Relaxed surfaces of NaAg5In (I-4m2)

Miller indices refer to the conventional cell with roughly a = 7.2 Å, c = 5.5 Å. A slab's termination, or an adsorbate's site, needn't be the most stable one. Unless it was free, the lattice is the bulk crystal's, which may come from another functional.

A (110) slab (10 Ag, 2 In and 2 Na atoms), relaxed in RPBE with the first 7 atoms held:
14
Lattice="5.6513 0 0 2.8257 5.1706 0 0 0 23.1251" pbc="T T F"
Ag 0 0 9.446
Ag 1.413 2.585 9.995
In 4.238 2.585 9.995
Ag 2.826 0 10.545
Na 0 0 12.581
Ag 2.826 2.036 12.581
Ag 5.651 3.135 12.581
Na 2.826 0 7.377
Ag 5.662 2.049 7.402
Ag 2.815 3.122 7.402
Ag 2.826 0 14.776
Ag 4.238 2.585 15.049
In 1.413 2.585 15.244
Ag 0 0 15.672

A (110) slab (10 Ag, 2 In and 2 Na atoms), relaxed in RPBE with the first 7 atoms held:
14
Lattice="5.6513 0 0 2.8257 5.1706 0 0 0 23.1251" pbc="T T F"
Na 2.826 0 6.127
Ag 5.662 2.049 6.152
Ag 2.815 3.122 6.152
Ag 0 0 8.196
Ag 1.413 2.585 8.745
In 4.238 2.585 8.745
Ag 2.826 0 9.295
Ag 2.782 1.939 11.35
Ag 5.695 3.232 11.35
Na 0 0 11.386
Ag 2.826 0 13.586
Ag 4.238 2.585 13.78
In 1.413 2.585 14.014
Ag 0 0 14.461

A (110) slab with CO added as an adsorbate (10 Ag, 1 C, 2 In, 2 Na and 1 O atoms), relaxed in RPBE with the first 7 atoms held:
16
Lattice="5.6513 0 0 2.8257 5.1706 0 0 0 23.1251" pbc="T T F"
Ag 0 0 6.204
In 1.413 2.585 6.631
Ag 4.238 2.585 6.826
Ag 2.826 0 7.099
Na 0 0 9.295
Ag 2.826 2.036 9.295
Ag 5.651 3.135 9.295
Ag 5.649 5.169 11.34
Ag 7.061 2.582 11.81
In 4.235 2.583 11.917
Ag 8.474 5.168 12.467
Na 5.649 5.168 14.436
Ag 5.569 1.98 14.502
Ag 2.896 3.183 14.501
C 7.057 2.586 16.093
O 7.057 2.591 17.263

A (110) slab with CO added as an adsorbate (10 Ag, 1 C, 2 In, 2 Na and 1 O atoms), relaxed in RPBE with the first 7 atoms held:
16
Lattice="5.6513 0 0 2.8257 5.1706 0 0 0 23.1251" pbc="T T F"
Ag 0 0 6.204
In 1.413 2.585 6.631
Ag 4.238 2.585 6.826
Ag 2.826 0 7.099
Na 0 0 9.295
Ag 2.826 2.036 9.295
Ag 5.651 3.135 9.295
Ag 5.687 5.166 11.316
Ag 1.438 2.583 11.871
In 4.251 2.582 11.916
Ag 2.867 5.162 12.387
Na 2.844 0 14.371
Ag 5.668 2.001 14.425
Ag 2.886 3.148 14.46
C 2.501 3.567 16.535
O 2.554 3.413 17.679
